Relaxed surfaces of MoSc2VC4 (P63/mmc)

Miller indices refer to the conventional cell with roughly a = 3.2 Å, c = 19.3 Å. A slab's termination, or an adsorbate's site, needn't be the most stable one. Unless it was free, the lattice is the bulk crystal's, which may come from another functional.

A (10-10) slab (32 C, 8 Mo, 16 Sc and 8 V atoms), relaxed in PBEsol:
64
Lattice="3.1905 0 0 0 19.3094 0 0 0 30.5571" pbc="T T F"
V 0 14.482 7.618
C 1.595 13.653 8.426
C 1.595 15.311 8.426
Sc 0 12.136 9.445
Sc 0 16.828 9.445
C 1.595 10.851 10.343
V 1.595 14.482 10.288
C 1.595 18.113 10.343
C 0 13.692 11.222
C 0 15.273 11.222
Mo 0 9.86 11.414
Mo 0 19.104 11.414
C 1.595 1.128 12.02
C 1.595 8.526 12.02
Sc 1.595 12.238 12.201
Sc 1.595 16.726 12.201
Sc 0 2.428 12.858
Sc 0 7.226 12.858
C 0 10.911 13.072
V 0 14.482 13.099
C 0 18.053 13.072
C 1.595 4.071 13.64
C 1.595 5.584 13.64
Mo 1.595 9.687 14.008
Mo 1.595 19.277 14.008
C 1.595 13.696 14.064
C 1.595 15.268 14.064
V 0 4.827 14.622
C 0 1.215 14.74
C 0 8.44 14.74
Sc 0 12.164 14.945
Sc 0 16.8 14.945
Sc 1.595 2.509 15.612
Sc 1.595 7.146 15.612
C 1.595 10.87 15.817
C 1.595 18.095 15.817
V 1.595 14.482 15.935
Mo 0 0.033 16.549
C 0 4.041 16.493
C 0 5.613 16.493
Mo 0 9.622 16.549
C 0 13.726 16.918
C 0 15.238 16.918
C 1.595 1.257 17.485
V 1.595 4.827 17.458
C 1.595 8.398 17.485
Sc 1.595 12.083 17.699
Sc 1.595 16.881 17.699
Sc 0 2.584 18.356
Sc 0 7.071 18.356
C 0 10.783 18.537
C 0 18.181 18.537
Mo 1.595 0.205 19.143
Mo 1.595 9.449 19.143
C 1.595 4.037 19.335
C 1.595 5.618 19.335
C 0 1.196 20.214
C 0 8.459 20.214
V 0 4.827 20.269
Sc 1.595 2.482 21.112
Sc 1.595 7.173 21.112
C 0 3.999 22.131
C 0 5.656 22.131
V 1.595 4.827 22.939

A (0001) slab (8 C, 2 Mo, 4 Sc and 2 V atoms), relaxed in PBEsol with the first 8 atoms held:
16
Lattice="3.1905 0 0 -1.5952 2.763 0 0 0 32.6363" pbc="T T F"
C 0 1.842 11.883
Mo 0 0 13.072
C 1.595 0.921 14.262
Sc 0 1.842 15.532
C 0 0 17.105
V 1.595 0.921 17.9
C 0 0 18.695
Sc 0 1.842 20.268
C 0 0 7.576
V 0 1.842 8.096
C 0 0 9.087
Sc 1.595 0.921 10.577
C 1.595 0.921 21.531
Mo 0 0 22.696
C 0 1.842 23.949
Sc 1.595 0.921 25.105

A (10-12) slab (32 C, 8 Mo, 16 Sc and 8 V atoms), relaxed in PBEsol:
64
Lattice="3.1905 0 0 0 20.0846 0 0 0 27.7642" pbc="T T F"
Sc 1.595 15.903 7.622
V 0 13.339 7.716
C 1.595 12.338 8.379
C 1.595 13.865 8.809
C 0 16.822 8.776
Sc 0 10.573 8.951
C 1.595 9.116 9.466
Mo 1.595 17.503 10.12
Mo 0 7.866 10.236
Sc 0 14.981 10.157
C 1.595 6.432 10.439
V 1.595 12.589 10.398
Sc 0 4.948 10.902
C 1.595 1.787 10.981
C 0 18.584 11.035
C 0 11.573 11.104
C 1.595 3.208 11.206
C 1.595 16.039 11.398
C 0 13.09 11.529
Sc 1.595 9.956 11.646
V 0 2.158 11.934
C 0 8.433 12.11
Sc 1.595 19.701 12.118
Mo 0 16.996 12.639
Mo 1.595 6.997 12.67
Sc 1.595 14.363 12.86
C 0 5.598 13.041
V 0 11.901 13.136
C 0 0.858 13.49
Sc 1.595 4.124 13.528
C 1.595 17.98 13.699
C 1.595 10.866 13.83
C 0 2.376 13.934
C 0 15.348 14.065
Sc 0 9.119 14.236
C 1.595 12.385 14.274
V 1.595 1.342 14.628
C 1.595 7.644 14.724
Sc 0 18.964 14.904
Mo 0 6.245 15.094
Mo 1.595 16.332 15.125
Sc 0 13.626 15.646
C 1.595 4.81 15.654
V 1.595 11.084 15.831
Sc 0 3.287 16.118
C 1.595 0.152 16.235
C 0 17.288 16.366
C 0 10.035 16.558
C 1.595 1.67 16.66
C 1.595 14.743 16.729
C 0 11.456 16.783
Sc 1.595 8.295 16.862
C 0 6.81 17.325
V 0 0.654 17.367
Mo 1.595 5.377 17.528
Mo 0 15.824 17.645
Sc 1.595 18.346 17.607
C 0 4.127 18.298
Sc 1.595 2.669 18.814
C 1.595 16.505 18.988
C 0 19.463 18.955
C 0 0.905 19.385
V 1.595 19.989 20.049
Sc 0 17.424 20.143

A (10-13) slab (40 C, 10 Mo, 20 Sc and 10 V atoms), relaxed in PBEsol with the first 35 atoms held:
80
Lattice="3.1905 0 0 1.5952 21.0134 0 0 0 29.122" pbc="T T F"
Sc 3.19 7.499 11.851
C 1.595 5.969 12.197
C 1.595 10.769 12.253
C 3.19 13.744 12.528
Mo 3.19 4.512 12.574
C 1.595 16.294 12.62
C 3.19 19.269 12.895
C 1.595 3.056 12.951
Sc 3.19 1.526 13.297
C 3.19 20.73 13.522
V 1.595 9.311 13.632
Sc 3.19 11.851 13.72
Mo 1.595 14.474 13.844
Sc 3.19 17.097 13.967
V 1.595 19.636 14.055
C 3.19 8.217 14.165
Sc 1.595 6.409 14.39
C 3.19 4.879 14.736
C 3.19 9.679 14.792
Mo 1.595 3.422 15.113
C 1.595 12.654 15.067
C 3.19 15.204 15.159
C 1.595 18.179 15.434
C 3.19 1.966 15.49
Sc 1.595 0.436 15.836
C 1.595 19.64 16.061
V 3.19 8.221 16.171
Sc 1.595 10.761 16.259
Mo 3.19 13.384 16.382
Sc 1.595 16.007 16.506
V 3.19 18.546 16.594
C 1.595 7.128 16.704
Sc 3.19 5.319 16.929
C 1.595 3.789 17.275
C 1.595 8.589 17.331
C 3.19 15.981 7.839
V 1.595 11.366 8.503
Sc 3.19 13.936 8.583
Mo 1.595 16.407 8.939
C 3.19 10.302 9.045
Sc 1.595 8.497 9.352
C 3.19 6.954 9.641
C 3.19 11.785 9.63
C 1.595 14.728 9.958
C 3.19 17.345 10.172
Mo 1.595 5.594 10.259
C 3.19 4.144 10.359
C 1.595 20.512 10.52
Sc 1.595 2.619 10.735
C 3.19 0.882 10.891
V 3.19 10.375 11.075
Sc 1.595 12.877 11.142
Sc 1.595 18.241 11.338
Mo 3.19 15.533 11.42
V 3.19 20.756 11.506
C 1.595 9.277 11.61
Mo 3.19 2.369 17.56
C 3.19 11.534 17.614
C 1.595 14.135 17.699
C 1.595 0.866 17.999
C 3.19 17.12 18.006
Sc 1.595 20.297 18.308
C 3.19 18.581 18.632
V 1.595 7.095 18.723
Sc 3.19 9.541 18.763
Mo 1.595 12.463 18.758
Sc 3.19 15.024 19.08
V 1.595 17.468 19.182
C 3.19 5.999 19.396
Sc 1.595 4.218 19.502
C 3.19 7.415 19.694
C 3.19 2.682 19.834
Mo 1.595 1.217 19.914
C 3.19 12.926 20.168
C 1.595 20.867 20.542
C 1.595 15.964 20.561
Sc 3.19 19.33 20.87
C 1.595 17.437 21.209
Sc 1.595 13.75 21.423
V 3.19 16.345 21.711
